Relaxed structures from a DFT study of Cl substituting for Co at the Σ5 (310)[001] symmetric tilt grain boundary in fluorite CoSi2

They can include metastable forms and reference structures, such as a clean host or a free molecule. Learned potentials proposed many of the starting structures, and made any amorphous part.

A slab (58 Co and 116 Si atoms, net moment 2.3 μB), relaxed in r2SCAN with the first 30 atoms held:
174
Lattice="10.6311 0 0 0 8.4046 0 0 0 37.41" pbc="T T F"
Co 8.067 4.074 16.045
Si 1.344 8.139 16.164
Si 9.346 8.125 16.172
Si 1.404 2.187 16.713
Si 9.239 2.201 16.705
Co 5.44 6.574 16.734
Si 6.723 2.365 16.77
Si 3.931 2.54 16.78
Co 0.066 6.302 16.896
Co 10.599 3.744 17.556
Si 6.369 4.648 17.812
Co 4.032 4.795 17.834
Si 8.862 5.316 17.937
Co 2.718 0.79 18.036
Si 1.79 5.16 17.973
Si 3.649 7.077 18.015
Si 7.239 7.159 17.986
Co 8.003 0.861 18.071
Si 0.05 6.97 18.975
Si 9.291 2.719 19.149
Si 6.713 2.516 19.182
Si 1.285 2.681 19.154
Si 3.923 2.696 19.159
Co 5.461 6.512 19.225
Co 7.825 4.416 19.842
Si 6.624 0.042 19.986
Si 4.031 0.055 19.976
Si 9.226 0.244 19.969
Si 1.411 0.268 19.961
Co 2.617 4.339 19.97
Si 10.623 1.45 6.503
Co 5.287 1.533 6.808
Si 9.369 5.749 6.824
Si 1.226 5.722 6.862
Si 3.932 5.684 6.883
Co 2.614 4.083 7.546
Co 7.977 4.098 7.561
Si 1.393 8.198 7.587
Si 9.218 8.18 7.565
Si 3.965 8.306 7.596
Si 6.635 8.348 7.654
Co 5.323 6.604 8.3
Si 1.3 2.383 8.418
Si 3.968 2.435 8.399
Si 6.643 2.421 8.402
Si 9.284 2.429 8.398
Co -0.001 6.637 8.537
Si 3.979 4.898 9.248
Si 6.645 4.932 9.205
Si 9.268 4.924 9.246
Co 2.662 0.712 9.265
Co 7.988 0.727 9.276
Si 1.341 4.911 9.271
Co 5.308 3.253 10.104
Co 10.616 3.251 10.078
Si 4.024 7.426 10.056
Si 6.633 7.428 10.065
Si 1.348 7.459 10.142
Si 9.29 7.467 10.153
Si 1.318 1.562 10.93
Si 3.994 1.557 10.922
Si 6.642 1.575 10.929
Si 9.314 1.562 10.945
Co 2.695 5.77 10.935
Co 7.941 5.765 10.936
Si 1.345 4.071 11.759
Si 3.99 4.078 11.795
Si 6.629 4.087 11.775
Si 9.278 4.071 11.752
Co 0.016 8.284 11.82
Co 5.321 8.27 11.762
Co 2.665 2.381 12.606
Co 7.961 2.402 12.621
Si 1.354 6.593 12.634
Si 9.294 6.6 12.62
Si 3.992 6.599 12.668
Si 6.652 6.604 12.655
Si 9.287 0.722 13.433
Co 10.615 4.896 13.413
Si 1.37 0.693 13.461
Si 4.014 0.725 13.472
Si 6.625 0.729 13.463
Co 5.31 4.905 13.506
Si 1.278 3.175 14.248
Si 9.323 3.198 14.279
Si 3.928 3.255 14.292
Si 6.683 3.259 14.304
Co 8.012 7.484 14.347
Co 2.679 7.458 14.373
Si 6.72 5.722 15.085
Si 9.321 5.747 15.105
Si 1.323 5.763 15.054
Co 10.624 1.396 15.155
Co 5.31 1.635 15.222
Si 3.96 5.67 15.24
Si 6.65 8.329 15.946
Co 2.46 4.047 15.96
Si 4.025 8.332 15.983
Co 5.302 1.789 20.722
Co 10.597 1.863 20.807
Si 1.344 6.004 20.829
Si 9.252 6.009 20.796
Si 3.961 5.98 20.879
Si 6.674 6.018 21.014
Si 9.233 3.543 21.618
Co 2.642 7.729 21.639
Si 1.322 3.525 21.666
Si 3.971 3.485 21.672
Si 6.605 3.495 21.657
Co 7.995 7.734 21.682
Si 1.3 0.998 22.499
Si 3.976 1.004 22.494
Si 6.621 0.995 22.495
Si 9.309 1.01 22.518
Co 10.588 5.201 22.462
Co 5.292 5.159 22.564
Co 2.635 2.669 23.345
Co 7.953 2.682 23.316
Si 1.306 6.876 23.332
Si 3.967 6.879 23.338
Si 6.636 6.883 23.382
Si 9.29 6.881 23.371
Co 5.297 0.167 24.17
Co 10.625 0.153 24.191
Si 3.948 4.339 24.215
Si 6.644 4.346 24.212
Si 1.288 4.357 24.177
Si 9.284 4.355 24.174
Si 1.301 1.844 25.026
Si 3.968 1.835 25.038
Si 6.632 1.84 25.021
Si 9.28 1.839 25.018
Co 2.634 6.042 25.019
Co 7.962 6.031 25.06
Si 3.949 7.74 25.849
Co 5.309 3.523 25.884
Co 10.59 3.518 25.893
Si 1.325 7.733 25.873
Si 6.624 7.739 25.859
Si 9.292 7.728 25.877
Co 2.628 1.008 26.735
Co 7.957 1.002 26.712
Si 1.319 5.193 26.673
Si 3.968 5.217 26.713
Si 6.634 5.191 26.724
Si 9.244 5.168 26.732
Co 0.013 6.862 27.515
Co 5.273 6.943 27.523
Si 1.246 2.624 27.574
Si 4.009 2.647 27.553
Si 6.616 2.677 27.557
Si 9.276 2.691 27.578
Co 2.613 4.312 28.316
Si 9.274 0.123 28.4
Si 3.992 0.229 28.447
Si 6.635 0.192 28.413
Si 1.283 0.19 28.452
Co 7.897 4.325 28.508
Si 9.344 6.046 29.107
Si 6.578 6.142 29.079
Si 1.219 5.87 29.244
Co 10.512 1.841 29.271
Co 5.367 1.903 29.319
Si 4.091 5.866 29.269
Si 1.345 3.424 29.997
Si 3.812 3.399 29.999
Co 2.644 7.538 30
Co 7.976 7.587 30.06
Co 9.763 4.076 30.239
Si 7.65 3.022 30.383
Co 5.848 4.446 30.375
Si 6.782 0.847 30.87
Si 7.906 5.434 30.983
Si 5.443 2.596 31.683

A slab (1 Cl, 57 Co and 116 Si atoms, net moment 0.7 μB), relaxed in r2SCAN with the first 30 atoms held:
174
Lattice="10.6311 0 0 0 8.4046 0 0 0 37.41" pbc="T T F"
Co 8.067 4.074 16.045
Si 1.344 8.139 16.164
Si 9.346 8.125 16.172
Si 1.404 2.187 16.713
Si 9.239 2.201 16.705
Co 5.44 6.574 16.734
Si 6.723 2.365 16.77
Si 3.931 2.54 16.78
Co 0.066 6.302 16.896
Co 10.599 3.744 17.556
Si 6.369 4.648 17.812
Co 4.032 4.795 17.834
Si 8.862 5.316 17.937
Co 2.718 0.79 18.036
Si 1.79 5.16 17.973
Si 3.649 7.077 18.015
Si 7.239 7.159 17.986
Co 8.003 0.861 18.071
Si 0.05 6.97 18.975
Si 9.291 2.719 19.149
Si 6.713 2.516 19.182
Si 1.285 2.681 19.154
Si 3.923 2.696 19.159
Co 5.461 6.512 19.225
Co 7.825 4.416 19.842
Si 6.624 0.042 19.986
Si 4.031 0.055 19.976
Si 9.226 0.244 19.969
Si 1.411 0.268 19.961
Co 2.617 4.339 19.97
Si 10.623 1.452 6.503
Co 5.287 1.533 6.809
Si 9.371 5.75 6.824
Si 1.227 5.724 6.863
Si 3.935 5.681 6.882
Co 2.613 4.084 7.545
Co 7.977 4.1 7.561
Si 1.392 8.198 7.587
Si 9.22 8.18 7.566
Si 3.965 8.306 7.597
Si 6.633 8.349 7.655
Co 5.323 6.604 8.299
Si 1.301 2.383 8.418
Si 3.968 2.435 8.399
Si 6.642 2.422 8.401
Si 9.284 2.43 8.398
Co -0.001 6.637 8.541
Si 3.979 4.898 9.248
Si 6.645 4.932 9.205
Si 9.268 4.924 9.246
Co 2.662 0.712 9.265
Co 7.988 0.727 9.274
Si 1.341 4.91 9.271
Co 5.308 3.253 10.104
Co 10.616 3.251 10.077
Si 4.024 7.426 10.056
Si 6.633 7.428 10.064
Si 1.349 7.46 10.143
Si 9.289 7.468 10.154
Si 1.318 1.562 10.93
Si 3.994 1.557 10.922
Si 6.642 1.575 10.928
Si 9.314 1.562 10.945
Co 2.695 5.77 10.935
Co 7.941 5.765 10.936
Si 1.345 4.071 11.759
Si 3.99 4.078 11.795
Si 6.628 4.087 11.775
Si 9.278 4.071 11.752
Co 0.015 8.284 11.821
Co 5.321 8.269 11.762
Co 2.665 2.381 12.606
Co 7.961 2.402 12.62
Si 1.354 6.593 12.634
Si 9.294 6.6 12.62
Si 3.992 6.599 12.668
Si 6.652 6.604 12.656
Si 9.287 0.722 13.434
Co 10.615 4.896 13.413
Si 1.37 0.693 13.461
Si 4.014 0.725 13.472
Si 6.625 0.729 13.463
Co 5.31 4.906 13.506
Si 1.278 3.176 14.248
Si 9.322 3.198 14.279
Si 3.928 3.255 14.291
Si 6.683 3.259 14.304
Co 8.012 7.484 14.347
Co 2.678 7.458 14.373
Si 6.72 5.722 15.085
Si 9.32 5.747 15.105
Si 1.323 5.762 15.053
Co 10.624 1.397 15.155
Co 5.31 1.634 15.222
Si 3.96 5.67 15.24
Si 6.65 8.329 15.946
Co 2.46 4.047 15.96
Si 4.025 8.332 15.982
Co 5.304 1.787 20.725
Co 10.595 1.864 20.808
Si 1.342 6.003 20.831
Si 9.251 6.011 20.796
Si 3.96 5.982 20.881
Si 6.673 6.019 21.014
Si 9.23 3.544 21.622
Co 2.641 7.728 21.641
Si 1.315 3.531 21.657
Si 3.976 3.489 21.668
Si 6.602 3.497 21.658
Co 7.994 7.738 21.682
Si 1.297 0.996 22.501
Si 3.974 1.002 22.498
Si 6.62 0.995 22.507
Si 9.302 1.018 22.518
Co 10.586 5.204 22.468
Co 5.292 5.164 22.566
Co 2.632 2.676 23.325
Co 7.946 2.689 23.321
Si 1.307 6.876 23.338
Si 3.958 6.876 23.348
Si 6.627 6.888 23.377
Si 9.291 6.883 23.369
Co 10.615 0.149 24.194
Co 5.29 0.161 24.185
Si 3.943 4.339 24.207
Si 6.634 4.349 24.225
Si 1.29 4.361 24.172
Si 9.285 4.357 24.18
Si 1.299 1.846 24.999
Si 3.965 1.847 25.02
Si 6.625 1.845 25.032
Si 9.281 1.848 25.021
Co 2.624 6.036 25.037
Co 7.96 6.046 25.041
Co 5.286 3.529 25.895
Co 10.617 3.518 25.901
Si 1.312 7.736 25.875
Si 3.947 7.739 25.856
Si 6.613 7.725 25.879
Si 9.29 7.731 25.888
Co 2.619 1.038 26.694
Co 7.959 1.008 26.714
Si 1.317 5.188 26.706
Si 3.922 5.189 26.726
Si 6.625 5.209 26.708
Si 9.279 5.199 26.695
Si 3.966 2.687 27.544
Si 1.284 2.685 27.583
Si 6.628 2.699 27.564
Si 9.299 2.674 27.582
Co 0.011 6.902 27.591
Co 5.242 6.875 27.571
Si 6.628 0.123 28.361
Si 1.306 0.222 28.376
Si 3.929 0.194 28.375
Co 7.976 4.397 28.385
Si 9.238 0.206 28.452
Co 2.61 4.377 28.532
Si 9.238 6.134 29.041
Si 6.489 5.951 29.204
Si 1.328 6.08 29.172
Si 3.868 6.175 29.19
Co 5.316 1.783 29.267
Co 10.606 1.882 29.358
Si 4.22 3.614 29.948
Si 1.763 2.974 30.076
Si 8.898 3.172 30.089
Co 7.876 7.605 30.052
Co 2.567 7.805 30.085
Co 6.588 3.578 30.221
Si 7.113 1.263 30.581
Si 3.656 1.22 30.656
Si 8.053 5.356 30.946
Cl 1.164 6.539 31.372
